Relaxed structures: R-3m KLaTe2(0001) on P3221 SiO2(10-10)

4 cells of KLaTe2(0001) on 3 of SiO2(10-10), with [11-20] along [1-210]; the film is strained by +3.9% and −0.6% in the plane and −1.3% along its normal. The learned potential PET-MAD placed the film on the substrate, for up to three pairs of terminations. DFT then relaxed up to 6 Å on each side of the interface, with the rest of the substrate held and the rest of the film rigid, and the same atoms of each slab alone.

The interface (12 K, 12 La, 90 O, 45 Si and 24 Te atoms), relaxed in r2SCAN+rVV10:
183
Lattice="4.874 0 0 0 16.1483 0 0 0 60.48" pbc="T T F"
O 4.473 4.505 6.874
O 4.473 9.888 6.874
O 4.473 15.271 6.874
Si 4.843 3.753 8.125
Si 4.843 9.136 8.125
Si 4.843 14.519 8.125
O 4.135 2.419 8.667
O 4.135 7.802 8.667
O 4.135 13.184 8.667
O 1.075 4.196 9.221
O 1.075 9.578 9.221
O 1.075 14.961 9.221
O 2.128 1.178 9.811
O 2.128 6.56 9.811
O 2.128 11.943 9.811
Si 3.595 1.794 10.057
Si 3.595 7.177 10.057
Si 3.595 12.559 10.057
Si 1.16 5.38 10.333
Si 1.16 10.763 10.333
Si 1.16 16.146 10.333
O 4.555 0.599 10.563
O 4.555 5.982 10.563
O 4.555 11.364 10.563
O 3.562 2.972 11.159
O 3.562 8.355 11.159
O 3.562 13.738 11.159
O 1.696 4.76 11.716
O 1.696 10.143 11.716
O 1.696 15.526 11.716
Si 2.619 3.579 12.319
Si 2.619 8.961 12.319
Si 2.619 14.344 12.319
O 1.676 2.396 12.883
O 1.676 7.778 12.883
O 1.676 13.161 12.883
O 3.544 4.193 13.484
O 3.544 9.575 13.484
O 3.544 14.958 13.484
O 4.529 1.19 14.052
O 4.529 6.573 14.052
O 4.529 11.956 14.052
Si 1.132 1.794 14.278
Si 1.132 7.177 14.278
Si 1.132 12.56 14.278
Si 3.569 0 14.578
Si 3.569 5.383 14.578
Si 3.569 10.765 14.578
O 2.092 0.604 14.804
O 2.092 5.987 14.804
O 2.092 11.37 14.804
O 1.107 2.984 15.373
O 1.107 8.367 15.373
O 1.107 13.75 15.373
O 4.112 4.779 15.971
O 4.112 10.161 15.971
O 4.112 15.544 15.971
Si 0.173 3.588 16.539
Si 0.173 8.971 16.539
Si 0.173 14.354 16.539
O 4.112 2.398 17.107
O 4.112 7.781 17.107
O 4.112 13.164 17.107
O 1.107 4.193 17.705
O 1.107 9.575 17.705
O 1.107 14.958 17.705
O 2.092 1.19 18.273
O 2.092 6.573 18.273
O 2.092 11.956 18.273
Si 3.569 1.794 18.499
Si 3.569 7.177 18.499
Si 3.569 12.56 18.499
Si 1.132 0 18.799
Si 1.132 5.383 18.799
Si 1.132 10.765 18.799
O 4.529 0.604 19.025
O 4.529 5.987 19.025
O 4.529 11.37 19.025
O 3.544 2.984 19.593
O 3.544 8.367 19.593
O 3.544 13.75 19.593
O 1.675 4.779 20.192
O 1.675 10.161 20.192
O 1.675 15.544 20.192
Si 2.61 3.588 20.76
Si 2.61 8.971 20.76
Si 2.61 14.354 20.76
O 1.675 2.398 21.328
O 1.675 7.781 21.328
O 1.675 13.164 21.328
O 3.544 4.193 21.926
O 3.544 9.575 21.926
O 3.544 14.958 21.926
O 4.529 1.19 22.494
O 4.529 6.573 22.494
O 4.529 11.956 22.494
Si 1.132 1.794 22.72
Si 1.132 7.177 22.72
Si 1.132 12.56 22.72
Si 3.572 5.396 23.004
Si 3.571 10.726 23.045
Si 3.574 16.13 23.03
O 2.093 5.989 23.245
O 2.099 0.6 23.257
O 2.111 11.394 23.259
O 1.063 2.986 23.772
O 1.138 8.425 23.784
O 1.169 13.762 23.845
O 4.24 4.897 24.352
O 3.992 9.98 24.416
O 4.019 15.358 24.403
Si 0.272 3.733 24.964
Si 0.341 9.074 25.05
Si 0.312 14.436 25.044
O 4.04 2.771 25.668
O 1.135 10.309 25.821
O 1.452 4.27 25.89
O 4.725 13.008 25.871
O 0.053 7.873 26.055
O 1.025 15.347 26.17
Si 1.043 0.853 26.472
Si 0.879 11.686 26.584
O 3.565 5.802 26.772
O 2.277 12.391 26.86
O 2.526 1.066 27.09
Si 2.259 4.942 27.133
Si 3.577 2.296 27.163
Si 4.653 6.876 27.388
Si 3.704 12.933 27.427
O 0.048 1.478 27.663
O 1.157 5.962 27.751
O 4.674 11.636 27.786
O 2.894 3.586 27.895
O 3.749 14.254 28.196
O 4.233 7.691 28.636
K 1.633 15.333 29.453
K 1.879 7.808 29.739
Te 4.241 0.752 31.841
Te 1.834 4.829 31.908
Te 1.829 12.856 31.908
Te 4.28 8.89 32.05
La 1.82 2.074 33.541
La 4.27 6.082 33.597
La 4.264 14.182 33.565
La 1.836 10.18 33.652
Te 4.267 3.382 35.37
Te 1.83 7.419 35.37
Te 4.267 11.456 35.37
Te 1.83 15.493 35.37
K 4.266 0.705 37.616
K 1.829 4.742 37.616
K 4.266 8.779 37.616
K 1.829 12.816 37.616
Te 1.828 2.067 39.864
Te 4.265 6.104 39.864
Te 1.828 10.141 39.864
Te 4.265 14.178 39.864
La 4.266 3.396 41.605
La 1.829 7.433 41.605
La 4.266 11.47 41.605
La 1.829 15.507 41.605
Te 4.267 0.691 43.35
Te 1.83 4.728 43.35
Te 4.267 8.765 43.35
Te 1.83 12.802 43.35
K 1.829 2.051 45.596
K 4.266 6.088 45.596
K 1.829 10.125 45.596
K 4.266 14.162 45.596
Te 4.265 3.413 47.844
Te 1.828 7.449 47.844
Te 4.265 11.487 47.844
Te 1.828 15.524 47.844
La 4.265 0.715 49.57
La 1.828 4.702 49.582
La 4.265 8.789 49.57
La 1.828 12.777 49.582
Te 1.832 2.028 51.298
Te 4.268 6.031 51.335
Te 1.832 10.102 51.298
Te 4.268 14.105 51.335
K 1.832 7.372 53.192
K 1.832 15.446 53.192

The strained slab of R-3m KLaTe2(0001) alone (12 K, 12 La and 24 Te atoms), relaxed in r2SCAN+rVV10:
48
Lattice="4.874 0 0 0 16.1483 0 0 0 38.4" pbc="T T F"
K 1.773 7.277 7.614
K 1.778 15.352 7.615
Te 4.211 0.539 9.472
Te 1.773 4.547 9.512
Te 4.209 8.612 9.471
Te 1.773 12.621 9.511
La 1.772 1.872 11.22
La 4.212 5.857 11.244
La 1.774 9.946 11.22
La 4.213 13.931 11.243
Te 4.207 3.158 12.964
Te 1.77 7.195 12.964
Te 4.207 11.232 12.964
Te 1.77 15.269 12.964
K 4.205 0.481 15.21
K 1.768 4.518 15.21
K 4.205 8.555 15.21
K 1.768 12.592 15.21
Te 1.768 1.843 17.458
Te 4.205 5.88 17.458
Te 1.768 9.917 17.458
Te 4.205 13.954 17.458
La 4.206 3.172 19.199
La 1.769 7.209 19.199
La 4.206 11.246 19.199
La 1.769 15.283 19.199
Te 4.207 0.466 20.944
Te 1.77 4.503 20.944
Te 4.207 8.541 20.944
Te 1.77 12.578 20.944
K 1.768 1.827 23.19
K 4.205 5.864 23.19
K 1.768 9.901 23.19
K 4.205 13.938 23.19
Te 4.205 3.188 25.438
Te 1.768 7.225 25.438
Te 4.205 11.262 25.438
Te 1.768 15.3 25.438
La 4.205 0.49 27.164
La 1.768 4.478 27.176
La 4.205 8.565 27.164
La 1.768 12.552 27.176
Te 1.772 1.804 28.891
Te 4.208 5.807 28.929
Te 1.772 9.878 28.891
Te 4.208 13.881 28.929
K 1.772 7.148 30.785
K 1.772 15.222 30.785
